Relaxed structures: R-3m CsICl2(11-20) on P21/m Zn3Mo2O9(001)

4 cells of CsICl2(11-20) on 3 of Zn3Mo2O9(001), with [1-100] along [1-10]; the film is strained by −2.1% and −4.9% in the plane and +2.7% along its normal. The learned potential PET-MAD placed the film on the substrate, for up to three pairs of terminations. DFT then relaxed up to 6 Å on each side of the interface, with the rest of the substrate held and the rest of the film rigid, and the same atoms of each slab alone.

The interface (48 Cl, 24 Cs, 24 I, 36 Mo, 162 O and 54 Zn atoms), relaxed in r2SCAN+rVV10:
348
Lattice="7.0909 7.7214 0 -14.1818 7.7214 0 0 0 53.76" pbc="T T F"
O -1.775 3.381 6.804
O -8.865 11.102 6.804
O -1.775 11.102 6.804
O -5.32 4.559 6.88
O 1.771 4.559 6.88
O -5.32 12.281 6.88
Zn -7.092 3.959 6.962
Zn -3.547 3.959 6.96
Zn -0.001 3.959 6.962
Zn 3.543 3.959 6.96
Zn -7.092 11.681 6.962
Zn -3.547 11.681 6.96
O -8.87 7.882 7.93
O -1.779 7.882 7.93
O 5.312 7.882 7.93
Zn -1.774 2.074 8.234
O -3.878 2.291 8.235
O 0.332 2.291 8.233
Zn -8.865 9.796 8.234
Zn -1.774 9.796 8.234
O -10.969 10.012 8.235
O -6.759 10.012 8.233
O -3.878 10.012 8.235
O 0.332 10.012 8.233
O -7.424 5.463 8.44
O -3.216 5.458 8.446
O -0.333 5.463 8.44
O 3.875 5.458 8.446
O -7.424 13.184 8.44
O -3.216 13.179 8.446
Zn -5.321 5.648 8.482
Zn 1.77 5.648 8.482
Zn -5.321 13.369 8.482
O -12.409 7.57 8.637
O -5.319 7.57 8.637
O 1.772 7.57 8.637
Mo -8.866 6.405 8.873
Mo -1.776 6.405 8.873
Mo 5.315 6.405 8.873
Mo -12.41 9.286 8.975
Mo -5.319 9.286 8.975
Mo 1.772 9.286 8.975
O -1.774 2.199 10.201
O -8.865 9.92 10.201
O -1.774 9.92 10.201
O -5.317 5.049 10.362
O 1.774 5.049 10.362
O -5.317 12.77 10.362
O -8.865 6.798 10.583
O -1.774 6.798 10.583
O 5.317 6.798 10.583
O -12.41 9.523 10.71
O -5.319 9.523 10.71
O 1.771 9.523 10.71
Mo -1.773 2.426 11.935
Mo -8.864 10.147 11.935
Mo -1.773 10.147 11.935
Mo -5.318 5.428 12.072
Mo 1.773 5.427 12.072
Mo -5.318 13.149 12.072
O -1.773 4.16 12.229
O -8.864 11.881 12.229
O -1.773 11.881 12.229
Zn -8.864 6.088 12.403
Zn -1.773 6.088 12.403
Zn 5.318 6.088 12.403
O -10.976 6.386 12.512
O -6.751 6.386 12.512
O -3.886 6.386 12.512
O 0.34 6.386 12.512
O 3.205 6.386 12.512
O -6.751 14.108 12.512
Zn 1.773 1.994 12.638
Zn -5.318 9.715 12.638
Zn 1.773 9.715 12.638
O -0.341 1.674 12.678
O -10.296 9.396 12.678
O -7.432 9.396 12.678
O -3.205 9.396 12.678
O -0.341 9.396 12.678
O 3.886 9.396 12.678
O -5.318 3.917 12.981
O 1.773 3.917 12.981
O -5.318 11.638 12.981
O -8.864 7.024 14.113
O -1.773 7.024 14.113
O 5.318 7.024 14.113
Zn 0 0.066 14.159
Zn -10.636 7.788 14.159
Zn -7.091 7.788 14.159
Zn -3.545 7.788 14.159
Zn 0 7.788 14.159
Zn 3.545 7.788 14.159
O -12.409 8.552 14.205
O -5.318 8.552 14.205
O 1.773 8.552 14.205
O -1.773 3.938 15.337
O -8.864 11.659 15.337
O -1.773 11.659 15.337
O -10.977 6.18 15.64
O -6.75 6.18 15.64
O -3.886 6.18 15.64
O 0.341 6.18 15.64
O 3.205 6.18 15.64
O -6.75 13.901 15.64
Zn -8.864 5.86 15.68
Zn -1.773 5.86 15.68
Zn 5.318 5.86 15.68
O -0.34 1.468 15.806
O -10.296 9.19 15.806
O -7.431 9.189 15.806
O -3.205 9.19 15.806
O -0.34 9.189 15.806
O 3.886 9.189 15.806
Zn -12.409 9.488 15.915
Zn -5.318 9.488 15.915
Zn 1.773 9.488 15.915
O -5.318 3.695 16.089
O 1.773 3.695 16.089
O -5.318 11.416 16.089
Mo -1.773 2.427 16.246
Mo -8.864 10.148 16.246
Mo -1.773 10.148 16.246
Mo -5.318 5.428 16.383
Mo 1.773 5.428 16.383
Mo -5.318 13.15 16.383
O -8.864 5.999 17.616
O -1.773 5.999 17.616
O 5.318 5.999 17.616
O -12.409 8.886 17.773
O -5.318 8.886 17.773
O 1.773 8.886 17.773
O -1.773 2.796 17.964
O -8.864 10.517 17.964
O -1.773 10.517 17.964
O -5.318 5.683 18.12
O 1.773 5.683 18.12
O -5.318 13.404 18.12
Mo -8.864 6.253 19.354
Mo -1.773 6.253 19.354
Mo 5.318 6.253 19.354
Mo -12.409 9.255 19.491
Mo -5.318 9.255 19.491
Mo 1.773 9.255 19.491
O -8.864 7.987 19.648
O -1.773 7.987 19.648
O 5.318 7.987 19.648
Zn -1.773 2.194 19.821
Zn -8.864 9.915 19.821
Zn -1.773 9.915 19.821
O -3.886 2.492 19.931
O 0.34 2.492 19.931
O -10.976 10.214 19.931
O -6.751 10.214 19.931
O -3.886 10.214 19.931
O 0.34 10.214 19.931
O -7.432 5.502 20.096
O -3.205 5.502 20.096
O -0.341 5.502 20.096
O 3.886 5.502 20.096
Zn -5.318 5.821 20.056
Zn 1.773 5.821 20.056
O -7.432 13.223 20.096
O -3.205 13.223 20.096
Zn -5.318 13.543 20.056
O -12.409 7.744 20.399
O -5.318 7.744 20.399
O 1.773 7.744 20.399
O -1.773 3.13 21.531
O -8.864 10.852 21.531
O -1.773 10.852 21.531
Zn -7.091 3.894 21.578
Zn -3.545 3.894 21.578
Zn 0 3.894 21.578
Zn 3.545 3.894 21.578
O -5.318 4.658 21.624
O 1.773 4.658 21.624
Zn -7.091 11.615 21.578
Zn -3.545 11.615 21.578
O -5.318 12.379 21.624
O -3.822 2.161 22.84
O -8.864 7.765 22.756
O -1.773 7.765 22.756
O 5.318 7.765 22.756
O 0.362 2.148 22.889
O -10.962 9.896 22.873
O 0.398 9.964 22.873
Zn -1.752 1.983 23.108
O -0.39 5.26 23.113
Zn -8.843 9.683 23.106
Zn -1.724 9.678 23.085
O -7.435 5.284 23.176
O -3.271 5.278 23.204
O -6.731 10.017 23.184
O -3.867 9.977 23.175
O -3.207 13.004 23.189
O 3.849 5.305 23.324
O -7.47 13.039 23.292
Zn -5.332 5.554 23.385
Zn 1.706 5.559 23.381
Zn -5.33 13.27 23.378
O -5.339 7.515 23.522
O 1.773 7.482 23.54
Mo -8.862 6.232 23.625
Mo -1.808 6.217 23.587
Mo 1.826 9.235 23.637
Mo 5.284 6.287 23.713
O -12.375 7.46 23.706
Mo -12.383 9.226 23.695
Mo -5.302 9.226 23.898
O -1.676 2.431 25
O -1.414 9.874 24.981
O -8.998 9.793 25.053
O -5.257 12.569 25.218
O 1.815 2.114 25.33
O -5.419 4.972 25.261
O 1.259 5.213 25.273
O -1.778 6.557 25.286
O 1.943 9.727 25.3
O -8.83 6.492 25.361
O 5.278 6.734 25.427
O -5.267 9.369 25.663
Mo -1.434 9.705 26.736
Mo -1.69 2.665 26.754
Mo -8.977 10.17 26.77
Mo 1.304 5.843 26.922
O -8.675 11.895 26.94
Mo -5.232 12.96 26.933
Mo -5.449 5.097 27.018
Zn -8.901 5.471 27.03
O 2.33 7.267 26.962
O -2.149 4.314 27.144
Zn 1.805 2.658 27.171
Zn -2.236 6.39 27.197
O -2.547 8.436 27.202
Zn 2.152 9.279 27.191
Zn -8.491 13.832 27.188
O -6.557 14.077 27.314
O -10.756 5.937 27.371
O 0.134 9.265 27.391
O -1.975 11.271 27.437
O -2.925 1.639 27.492
O -0.084 2.322 27.465
O -7.056 5.677 27.535
O -4.201 6.235 27.529
Zn -5.678 9.529 27.517
O -10.542 9.783 27.508
O -0.27 6.273 27.579
O -7.633 9.329 27.585
O -5.103 3.536 27.777
O -5.511 11.467 27.844
O 1.988 4.486 27.889
Cl 4.756 6.189 29.27
Cl -4.673 9.039 29.534
I -2.587 7.428 30.237
I 2.694 7.721 30.164
Cs -3.481 3.708 30.378
Cs -1.757 11.381 30.535
I -7.935 7.509 30.628
I -13.243 7.644 30.628
Cs -7.07 11.467 30.603
Cl -4.335 13.583 30.633
Cl -6.082 5.764 30.743
Cl -9.754 9.283 30.687
Cl -0.904 1.664 30.782
Cs 1.882 3.77 30.777
Cl -0.762 5.973 30.957
Cl 0.868 9.139 30.963
Cl -2.542 9.59 33.585
Cl 2.684 5.588 33.688
Cs -10.57 7.566 33.742
I -4.387 11.333 33.725
Cs -5.366 7.489 33.812
Cl 2.891 9.753 33.835
I -9.654 11.551 33.775
Cl 1.151 2.154 33.943
I -6.149 3.652 33.869
I -0.809 3.782 33.9
Cl -8.108 5.27 33.898
Cl -2.752 5.401 33.855
Cs 5.503 7.676 33.856
Cl -7.825 9.811 33.859
Cl -6.228 13.068 33.86
Cs 0.06 7.585 34.038
Cl -0.952 1.527 37.045
Cs -3.474 3.727 37.044
Cs 1.844 3.727 37.044
Cl -5.998 5.924 37.044
Cl -0.679 5.924 37.044
Cl 4.639 5.924 37.044
I -13.225 7.586 37.043
I -7.907 7.586 37.043
I -2.589 7.586 37.043
I 2.729 7.586 37.043
Cl -9.816 9.248 37.045
Cl -4.498 9.248 37.045
Cl 0.82 9.248 37.045
Cs -7.02 11.448 37.044
Cs -1.702 11.448 37.044
Cl -4.225 13.645 37.044
Cl 1.093 2.063 40.247
I -6.135 3.725 40.246
I -0.816 3.725 40.246
Cl -8.043 5.388 40.248
Cl -2.725 5.388 40.248
Cl 2.593 5.388 40.248
Cs -10.565 7.587 40.247
Cs -5.247 7.587 40.247
Cs 0.071 7.587 40.247
Cs 5.389 7.587 40.247
Cl -7.77 9.785 40.247
Cl -2.452 9.785 40.247
Cl 2.866 9.785 40.247
I -9.68 11.447 40.246
I -4.362 11.447 40.246
Cl -6.27 13.109 40.248
Cl -0.935 1.574 43.443
Cl -6.036 5.894 43.435
Cl -0.718 5.894 43.435
Cl 4.6 5.894 43.435
I -13.238 7.593 43.433
I -7.919 7.593 43.433
I -2.601 7.593 43.433
I 2.717 7.593 43.433
Cl -9.799 9.295 43.443
Cl -4.481 9.295 43.443
Cl 0.837 9.295 43.443
Cl -4.264 13.616 43.435
Cs -3.484 3.734 43.534
Cs 1.835 3.734 43.534
Cs -7.029 11.456 43.534
Cs -1.711 11.456 43.534
Cs -10.575 7.603 46.449
Cs -5.257 7.603 46.449
Cs 0.061 7.603 46.449
Cs 5.379 7.603 46.449
Cl 1.006 1.974 46.828
Cl -7.975 5.505 46.83
Cl -2.657 5.505 46.83
Cl 2.661 5.504 46.83
Cl -7.858 9.696 46.828
Cl -2.54 9.696 46.828
Cl 2.779 9.696 46.828
Cl -6.202 13.226 46.83
I -6.144 3.739 46.887
I -0.826 3.739 46.887
I -9.69 11.46 46.887
I -4.371 11.46 46.887

The strained slab of R-3m CsICl2(11-20) alone (48 Cl, 24 Cs and 24 I atoms), relaxed in r2SCAN+rVV10:
96
Lattice="7.0909 7.7214 0 -14.1818 7.7214 0 0 0 30.24" pbc="T T F"
Cl -0.887 1.638 6.926
Cl -6.079 5.831 6.929
Cl -0.762 5.834 6.946
Cl 4.56 5.826 6.932
I -13.234 7.595 6.88
I -7.916 7.594 6.882
I -2.598 7.595 6.88
I 2.722 7.589 6.883
Cl -9.748 9.358 6.946
Cl -4.432 9.361 6.925
Cl 0.891 9.354 6.946
Cl -4.307 13.557 6.948
Cs -3.483 3.74 7.325
Cs 1.835 3.737 7.317
Cs -7.024 11.458 7.326
Cs -1.707 11.458 7.316
Cs -10.562 7.594 10.217
Cs -5.245 7.593 10.192
Cs 0.072 7.592 10.226
Cs 5.389 7.588 10.16
Cl 1.063 2.026 10.325
I -6.136 3.728 10.329
I -0.819 3.726 10.328
Cl -8.014 5.433 10.318
Cl -2.699 5.431 10.324
Cl 2.622 5.429 10.32
Cl -2.482 9.748 10.32
Cl 2.837 9.747 10.334
Cl -7.797 9.751 10.334
I -9.68 11.45 10.33
I -4.362 11.451 10.327
Cl -6.239 13.156 10.329
Cl -0.94 1.521 13.518
Cs -3.462 3.721 13.517
Cs 1.856 3.721 13.517
Cl -5.985 5.918 13.517
Cl -0.667 5.918 13.517
Cl 4.651 5.918 13.517
I -13.213 7.58 13.516
I -7.895 7.58 13.516
I -2.577 7.58 13.516
I 2.741 7.58 13.516
Cl -9.803 9.243 13.518
Cl -4.485 9.243 13.518
Cl 0.833 9.243 13.518
Cs -7.007 11.442 13.517
Cs -1.689 11.442 13.517
Cl -4.212 13.64 13.517
Cl 1.106 2.058 16.72
I -6.122 3.72 16.719
I -0.804 3.72 16.719
Cl -8.031 5.382 16.721
Cl -2.713 5.382 16.721
Cl 2.606 5.382 16.721
Cs -10.553 7.582 16.72
Cs -5.235 7.582 16.72
Cs 0.084 7.582 16.72
Cs 5.402 7.582 16.72
Cl -7.758 9.779 16.72
Cl -2.44 9.779 16.72
Cl 2.879 9.779 16.72
I -9.667 11.441 16.719
I -4.349 11.441 16.719
Cl -6.258 13.103 16.721
Cl -0.923 1.568 19.916
Cl -6.024 5.889 19.908
Cl -0.706 5.889 19.908
Cl 4.612 5.889 19.908
I -13.225 7.587 19.906
I -7.907 7.587 19.906
I -2.589 7.587 19.906
I 2.729 7.587 19.906
Cl -9.786 9.29 19.916
Cl -4.468 9.289 19.916
Cl 0.85 9.289 19.916
Cl -4.251 13.61 19.908
Cs -3.471 3.729 20.007
Cs 1.847 3.729 20.007
Cs -7.017 11.45 20.007
Cs -1.698 11.45 20.007
Cs -10.563 7.598 22.922
Cs -5.244 7.598 22.922
Cs 0.074 7.598 22.922
Cs 5.392 7.598 22.922
Cl 1.018 1.968 23.3
Cl -7.962 5.499 23.303
Cl -2.644 5.499 23.303
Cl 2.674 5.499 23.303
Cl -7.845 9.69 23.3
Cl -2.527 9.69 23.3
Cl 2.791 9.69 23.3
Cl -6.19 13.22 23.303
I -6.132 3.733 23.36
I -0.813 3.733 23.36
I -9.677 11.455 23.36
I -4.359 11.455 23.36

The interface (48 Cl, 24 Cs, 24 I, 36 Mo, 162 O and 54 Zn atoms), relaxed in r2SCAN+rVV10:
348
Lattice="7.0909 7.7214 0 -14.1818 7.7214 0 0 0 53.76" pbc="T T F"
O -8.862 7.924 6.911
O -1.772 7.924 6.911
O 5.319 7.924 6.911
O -3.799 2.394 7.256
O 0.253 2.396 7.263
O -7.338 5.529 7.265
O -3.299 5.528 7.262
O -0.247 5.529 7.265
O 3.792 5.528 7.262
O -10.89 10.116 7.256
O -6.838 10.117 7.263
O -3.799 10.116 7.256
O 0.253 10.117 7.263
O -3.299 13.249 7.262
O -7.338 13.25 7.265
Zn -1.775 2.044 7.442
Zn -8.866 9.766 7.442
Zn -1.775 9.766 7.442
O -12.41 7.71 7.491
O -5.319 7.71 7.491
O 1.771 7.71 7.491
Zn -5.32 5.798 7.603
Zn 1.771 5.798 7.603
Zn -5.32 13.52 7.603
Mo -8.864 6.35 7.706
Mo -1.773 6.35 7.706
Mo 5.317 6.35 7.706
Mo -12.408 9.425 7.898
Mo -5.318 9.425 7.898
Mo 1.773 9.425 7.898
O -1.781 2.271 9.334
O -8.872 9.992 9.334
O -1.781 9.992 9.334
O -5.313 5.024 9.362
O 1.778 5.024 9.362
O -8.866 6.626 9.446
O -1.775 6.626 9.446
O 5.315 6.626 9.446
O -5.313 12.745 9.362
O -12.405 9.54 9.658
O -5.315 9.54 9.658
O 1.776 9.54 9.658
Mo -1.772 2.496 11.064
Mo -5.316 5.426 11.073
Mo 1.774 5.426 11.073
Mo -8.863 10.218 11.064
Mo -1.772 10.218 11.064
Mo -5.316 13.148 11.073
Zn -8.864 6.159 11.341
Zn -1.773 6.159 11.341
Zn 5.318 6.159 11.341
O -1.765 4.222 11.362
O -8.856 11.943 11.362
O -1.765 11.943 11.362
O -10.977 6.393 11.488
O -6.747 6.393 11.486
O -3.886 6.393 11.488
O 0.344 6.393 11.486
O 3.205 6.393 11.488
O -6.747 14.114 11.486
Zn 1.773 1.985 11.606
Zn -5.318 9.707 11.606
Zn 1.773 9.707 11.606
O -0.33 1.722 11.751
O -10.304 9.448 11.759
O -7.421 9.443 11.751
O -3.213 9.448 11.759
O -0.33 9.443 11.751
O 3.878 9.448 11.759
O -5.318 3.917 11.974
O 1.773 3.917 11.974
O -5.318 11.638 11.974
O -8.864 7.024 13.106
O -1.773 7.024 13.106
O 5.318 7.024 13.106
Zn 0 0.066 13.152
Zn -10.636 7.788 13.152
Zn -7.091 7.788 13.152
Zn -3.545 7.788 13.152
Zn 0 7.788 13.152
Zn 3.545 7.788 13.152
O -12.409 8.552 13.198
O -5.318 8.552 13.198
O 1.773 8.552 13.198
O -1.773 3.938 14.33
O -8.864 11.659 14.33
O -1.773 11.659 14.33
O -10.977 6.18 14.633
O -6.75 6.18 14.633
O -3.886 6.18 14.633
O 0.341 6.18 14.633
O 3.205 6.18 14.633
O -6.75 13.901 14.633
Zn -8.864 5.86 14.673
Zn -1.773 5.86 14.673
Zn 5.318 5.86 14.673
O -0.34 1.468 14.798
O -10.296 9.19 14.798
O -7.431 9.189 14.798
O -3.205 9.19 14.798
O -0.34 9.189 14.798
O 3.886 9.189 14.798
Zn -12.409 9.488 14.908
Zn -5.318 9.488 14.908
Zn 1.773 9.488 14.908
O -5.318 3.695 15.082
O 1.773 3.695 15.082
O -5.318 11.416 15.082
Mo -1.773 2.427 15.239
Mo -8.864 10.148 15.239
Mo -1.773 10.148 15.239
Mo -5.318 5.428 15.375
Mo 1.773 5.428 15.375
Mo -5.318 13.15 15.375
O -8.864 5.999 16.609
O -1.773 5.999 16.609
O 5.318 5.999 16.609
O -12.409 8.886 16.765
O -5.318 8.886 16.765
O 1.773 8.886 16.765
O -1.773 2.796 16.957
O -8.864 10.517 16.957
O -1.773 10.517 16.957
O -5.318 5.683 17.113
O 1.773 5.683 17.113
O -5.318 13.404 17.113
Mo -8.864 6.253 18.347
Mo -1.773 6.253 18.347
Mo 5.318 6.253 18.347
Mo -12.409 9.255 18.483
Mo -5.318 9.255 18.483
Mo 1.773 9.255 18.483
O -8.864 7.987 18.64
O -1.773 7.987 18.64
O 5.318 7.987 18.64
Zn -1.773 2.194 18.814
Zn -8.864 9.915 18.814
Zn -1.773 9.915 18.814
O -3.886 2.492 18.924
O 0.34 2.492 18.924
O -10.976 10.214 18.924
O -6.751 10.214 18.924
O -3.886 10.214 18.924
O 0.34 10.214 18.924
Zn -5.318 5.821 19.049
Zn 1.773 5.821 19.049
Zn -5.318 13.543 19.049
O -7.432 5.502 19.089
O -3.205 5.502 19.089
O -0.341 5.502 19.089
O 3.886 5.502 19.089
O -7.432 13.223 19.089
O -3.205 13.223 19.089
O -12.409 7.744 19.392
O -5.318 7.744 19.392
O 1.773 7.744 19.392
O -1.773 3.13 20.524
O -8.864 10.852 20.524
O -1.773 10.852 20.524
Zn -7.091 3.894 20.57
Zn -3.545 3.894 20.57
Zn 0 3.894 20.57
Zn 3.545 3.894 20.57
O -5.318 4.658 20.616
O 1.773 4.658 20.616
Zn -7.091 11.615 20.57
Zn -3.545 11.615 20.57
O -5.318 12.379 20.616
O -8.864 7.765 21.748
O -1.773 7.765 21.748
O 5.318 7.765 21.748
Zn -1.773 1.966 22.091
O -3.886 2.286 22.052
O 0.341 2.286 22.052
Zn -8.864 9.688 22.091
Zn -1.773 9.688 22.091
O -10.977 10.007 22.052
O -6.75 10.007 22.052
O -3.886 10.007 22.052
O 0.341 10.007 22.052
O -7.431 5.296 22.217
O -3.205 5.296 22.217
O -0.34 5.296 22.217
O 3.886 5.296 22.217
O -7.431 13.017 22.217
O -3.205 13.017 22.217
Zn -5.318 5.594 22.326
Zn 1.773 5.594 22.326
Zn -5.318 13.315 22.326
O -12.409 7.522 22.5
O -5.318 7.522 22.5
O 1.773 7.522 22.5
Mo -8.864 6.254 22.657
Mo -1.773 6.254 22.657
Mo 5.318 6.254 22.657
Mo -12.409 9.256 22.794
Mo -5.318 9.256 22.794
Mo 1.773 9.256 22.794
O -1.79 2.068 24.031
O -1.781 9.803 24.019
O -8.857 9.937 24.019
O -5.363 12.561 24.137
O -5.365 4.915 24.168
O 1.868 4.918 24.172
O -1.781 6.646 24.362
O 5.306 6.619 24.374
O -8.841 6.652 24.362
O -12.412 9.512 24.528
O -5.313 9.499 24.53
O 1.78 9.502 24.531
Mo -1.792 10.125 25.738
Mo -1.791 2.371 25.756
Mo -8.828 10.16 25.755
Mo -5.327 12.975 25.839
Mo -5.342 5.286 25.882
Mo 1.809 5.311 25.879
O -1.817 4.101 26.026
O -1.796 11.858 25.978
O -8.786 11.875 26.119
Zn -8.818 6.042 26.237
Zn -1.801 6.005 26.205
O -10.977 6.226 26.202
O 0.348 6.256 26.226
Zn 5.316 6.09 26.28
O -3.903 6.245 26.286
O -6.736 13.965 26.291
O -6.749 6.255 26.363
O 3.222 6.266 26.395
O -0.325 1.712 26.512
Zn 1.777 1.947 26.481
O -7.412 9.351 26.459
O -3.228 9.397 26.491
O -0.343 9.427 26.491
O 3.878 9.368 26.537
O -10.289 9.454 26.482
Zn -5.335 9.596 26.494
Zn 1.795 9.613 26.493
O -5.328 3.803 26.816
O 1.759 3.845 26.833
O -5.308 11.519 26.814
Zn -10.662 7.691 27.605
Zn -14.097 7.703 27.733
Zn -3.548 7.709 27.739
Zn -0.016 7.703 27.658
O -8.897 7.144 27.808
O -1.779 7.106 27.763
O 5.368 7.242 27.843
Zn -7.108 7.744 27.886
Zn 3.508 7.7 27.914
O -12.367 8.387 27.939
O -5.303 8.359 28.005
O 1.711 8.367 27.978
Cl -2.065 11.376 29.52
Cl -7.614 10.697 29.561
Cl -3.716 3.59 29.857
I -9.179 12.593 30.01
I -3.947 12.972 30.056
I -5.5 5.338 30.179
Cl 1.43 3.708 30.377
Cl 3.324 6.889 30.383
I -0.376 5.484 30.475
Cs -1.193 1.516 30.625
Cl -7.345 7.115 30.575
Cs -10.362 9.044 30.669
Cs 0.638 9.357 30.655
Cl -5.945 14.498 30.699
Cl -2.195 7.255 30.809
Cs -4.759 9.391 30.766
Cs 2.293 5.415 33.517
Cl -0.45 3.226 33.749
Cl -5.684 3.327 33.703
Cs -8.239 5.487 33.657
Cs -2.934 5.486 33.703
Cl 5.09 7.562 33.653
I -7.418 9.317 33.71
I 3.251 9.303 33.662
Cl -9.352 10.95 33.705
Cl -10.865 7.551 33.777
Cl -5.483 7.668 33.774
Cl -0.169 7.715 33.809
I -12.75 9.257 33.757
I -2.05 9.409 33.771
Cl -3.943 11.106 33.764
Cs -6.578 13.132 33.81
Cs -1.21 1.597 36.923
Cl -3.733 3.794 36.923
Cl 1.585 3.794 36.923
I -5.643 5.457 36.921
I -0.325 5.457 36.921
I 4.993 5.457 36.921
Cl -12.87 7.119 36.923
Cl -7.552 7.119 36.923
Cl -2.233 7.119 36.923
Cl 3.085 7.119 36.923
Cs -10.074 9.318 36.923
Cs -4.755 9.318 36.923
Cs 0.563 9.318 36.923
Cl -7.279 11.516 36.923
Cl -1.96 11.516 36.923
I -3.87 13.178 36.921
I 1.448 1.596 40.124
Cl -5.779 3.258 40.126
Cl -0.461 3.258 40.126
Cs -8.301 5.458 40.126
Cs -2.983 5.458 40.126
Cs 2.335 5.458 40.126
Cl -10.824 7.655 40.126
Cl -5.506 7.655 40.126
Cl -0.188 7.655 40.126
Cl 5.13 7.655 40.126
I -7.416 9.317 40.124
I -2.097 9.317 40.124
I 3.221 9.317 40.124
Cl -9.324 10.979 40.126
Cl -4.006 10.979 40.126
Cs -6.528 13.179 40.126
Cl -3.772 3.765 43.314
Cl 1.546 3.765 43.314
I -5.655 5.463 43.312
I -0.337 5.463 43.312
I 4.981 5.463 43.312
Cl -12.853 7.166 43.322
Cl -7.535 7.166 43.322
Cl -2.216 7.166 43.322
Cl 3.102 7.166 43.322
Cl -7.317 11.486 43.314
Cl -1.999 11.486 43.314
I -3.882 13.185 43.312
Cs -1.219 1.605 43.413
Cs -10.083 9.326 43.413
Cs -4.765 9.326 43.413
Cs 0.554 9.326 43.413
Cs -8.311 5.474 46.327
Cs -2.993 5.474 46.327
Cs 2.326 5.474 46.327
Cs -6.538 13.195 46.327
Cl -5.711 3.375 46.709
Cl -0.392 3.375 46.709
Cl -10.912 7.566 46.706
Cl -5.593 7.566 46.706
Cl -0.275 7.566 46.706
Cl 5.043 7.566 46.706
Cl -9.256 11.096 46.709
Cl -3.938 11.096 46.709
I 1.438 1.609 46.766
I -7.425 9.331 46.766
I -2.107 9.331 46.766
I 3.211 9.331 46.766
